Relaxed surfaces of CoLiMg4F12 (P21)

Miller indices refer to the conventional cell with roughly a = 13.9 Å, b = 4.6 Å, c = 6.1 Å, beta = 90.2°. A slab's termination, or an adsorbate's site, needn't be the most stable one. Unless it was free, the lattice is the bulk crystal's, which may come from another functional.

A (100) slab (2 Co, 24 F, 2 Li and 8 Mg atoms), relaxed in r2SCAN:
36
Lattice="4.6264 0 0 0 6.062 0 0 0 27.7091" pbc="T T F"
F 1.629 2.245 7.118
F 1.631 5.462 7.118
Co 2.217 0.823 8.043
Li 2.166 3.854 8.152
F 3.296 2.199 8.909
F 3.297 5.513 8.909
F 0.971 0.824 9.511
F 0.873 3.856 9.493
Mg 4.597 2.36 10.382
Mg 4.597 5.352 10.383
F 3.702 0.825 11.289
F 3.64 3.856 11.266
F 1.359 2.337 11.798
F 1.358 5.374 11.799
Mg 2.292 0.824 12.695
Mg 2.277 3.856 12.698
F 3.206 2.343 13.598
F 3.212 5.369 13.597
F 0.898 0.827 14.111
F 0.893 3.853 14.111
Mg 4.59 2.34 15.011
Mg 4.605 5.371 15.014
F 3.672 0.821 15.91
F 3.671 3.859 15.911
F 1.327 2.339 16.443
F 1.388 5.373 16.42
Mg 2.287 0.845 17.325
Mg 2.281 3.837 17.328
F 3.187 2.342 18.216
F 3.284 5.372 18.198
F 0.989 0.68 18.803
F 0.978 3.993 18.798
Li 4.478 2.354 19.558
Co 4.53 5.384 19.666
F 3.942 0.753 20.585
F 3.944 3.97 20.598

A (100) slab with CO added as an adsorbate (1 C, 4 Co, 48 F, 4 Li, 16 Mg and 1 O atoms), relaxed in r2SCAN with the first 52 atoms held:
74
Lattice="4.6264 6.062 0 -4.6264 6.062 0 0 0 27.7091" pbc="T T F"
F 1.629 2.245 5.868
F -2.996 5.462 5.868
F 1.631 5.462 5.868
F 1.629 8.307 5.868
Co -2.409 6.885 6.793
Co 2.217 6.885 6.793
Li -2.46 3.854 6.902
Li 2.166 3.854 6.902
F -1.33 2.199 7.659
F -1.329 5.513 7.659
F 3.297 5.513 7.659
F -1.33 8.261 7.659
F 0.873 3.856 8.243
F 0.873 9.918 8.243
F -3.655 6.886 8.261
F 0.971 6.886 8.261
Mg -0.029 2.36 9.132
Mg -0.029 5.352 9.133
Mg -0.029 8.422 9.132
Mg -0.029 11.414 9.133
F -0.986 3.856 10.016
F -0.925 6.887 10.039
F 3.702 6.887 10.039
F -0.986 9.918 10.016
F 1.359 2.337 10.548
F -3.268 5.374 10.549
F 1.358 5.374 10.549
F 1.359 8.399 10.548
Mg -2.35 3.856 11.448
Mg 2.277 3.856 11.448
Mg -2.335 6.886 11.445
Mg 2.292 6.886 11.445
F -1.42 2.343 12.348
F -1.415 5.369 12.347
F 3.212 5.369 12.347
F -1.42 8.405 12.348
F 0.893 3.853 12.861
F -3.728 6.889 12.861
F 0.898 6.889 12.861
F 0.893 9.915 12.861
Mg -0.037 2.34 13.761
Mg -0.021 5.371 13.764
Mg -0.037 8.402 13.761
Mg -0.021 11.433 13.764
F -0.955 3.859 14.661
F -0.954 6.883 14.66
F 3.672 6.883 14.66
F -0.955 9.921 14.661
F 1.327 2.339 15.193
F -3.238 5.373 15.17
F 1.388 5.373 15.17
F 1.327 8.401 15.193
Mg -2.353 3.834 16.068
Mg 2.298 3.846 16.086
Mg -2.351 6.908 16.067
Mg 2.301 6.897 16.084
F -1.357 5.371 16.95
F -1.446 2.353 16.954
F 3.281 5.372 16.98
F -1.446 8.392 16.953
F 0.966 3.985 17.541
F -3.649 6.769 17.549
F 0.973 6.752 17.545
F 0.975 10.034 17.55
Li -0.173 2.338 18.277
Li -0.179 8.416 18.281
Co -0.081 5.377 18.385
Co -0.035 11.437 18.475
F -0.703 3.979 19.344
F -0.71 6.785 19.333
F 3.838 6.834 19.281
F -0.795 9.986 19.281
C -3.275 5.381 20.197
O -2.807 5.394 21.214

A (100) slab with CO added as an adsorbate (1 C, 4 Co, 48 F, 4 Li, 16 Mg and 1 O atoms), relaxed in r2SCAN with the first 52 atoms held:
74
Lattice="4.6264 6.062 0 -4.6264 6.062 0 0 0 27.7091" pbc="T T F"
F 1.629 2.245 5.868
F -2.996 5.462 5.868
F 1.631 5.462 5.868
F 1.629 8.307 5.868
Co -2.409 6.885 6.793
Co 2.217 6.885 6.793
Li -2.46 3.854 6.902
Li 2.166 3.854 6.902
F -1.33 2.199 7.659
F -1.329 5.513 7.659
F 3.297 5.513 7.659
F -1.33 8.261 7.659
F 0.873 3.856 8.243
F 0.873 9.918 8.243
F -3.655 6.886 8.261
F 0.971 6.886 8.261
Mg -0.029 2.36 9.132
Mg -0.029 5.352 9.133
Mg -0.029 8.422 9.132
Mg -0.029 11.414 9.133
F -0.986 3.856 10.016
F -0.925 6.887 10.039
F 3.702 6.887 10.039
F -0.986 9.918 10.016
F 1.359 2.337 10.548
F -3.268 5.374 10.549
F 1.358 5.374 10.549
F 1.359 8.399 10.548
Mg -2.35 3.856 11.448
Mg 2.277 3.856 11.448
Mg -2.335 6.886 11.445
Mg 2.292 6.886 11.445
F -1.42 2.343 12.348
F -1.415 5.369 12.347
F 3.212 5.369 12.347
F -1.42 8.405 12.348
F 0.893 3.853 12.861
F -3.728 6.889 12.861
F 0.898 6.889 12.861
F 0.893 9.915 12.861
Mg -0.037 2.34 13.761
Mg -0.021 5.371 13.764
Mg -0.037 8.402 13.761
Mg -0.021 11.433 13.764
F -0.955 3.859 14.661
F -0.954 6.883 14.66
F 3.672 6.883 14.66
F -0.955 9.921 14.661
F 1.327 2.339 15.193
F -3.238 5.373 15.17
F 1.388 5.373 15.17
F 1.327 8.401 15.193
Mg -2.335 3.838 16.076
Mg 2.277 3.838 16.078
Mg -2.332 6.904 16.076
Mg 2.28 6.905 16.077
F -1.438 2.333 16.955
F -1.341 5.371 16.951
F 3.282 5.371 16.956
F -1.442 8.41 16.958
F -3.642 6.745 17.541
F 0.974 10.047 17.53
F 0.989 3.996 17.572
F 0.989 6.753 17.567
Li -0.169 2.352 18.301
Li -0.149 8.398 18.282
Co -0.09 5.374 18.44
Co -0.071 11.436 18.4
F -0.79 3.934 19.28
F -0.783 6.817 19.277
F 3.969 6.793 19.352
F -0.643 10.027 19.361
O 1.444 5.372 20.268
C 2.038 5.369 21.229
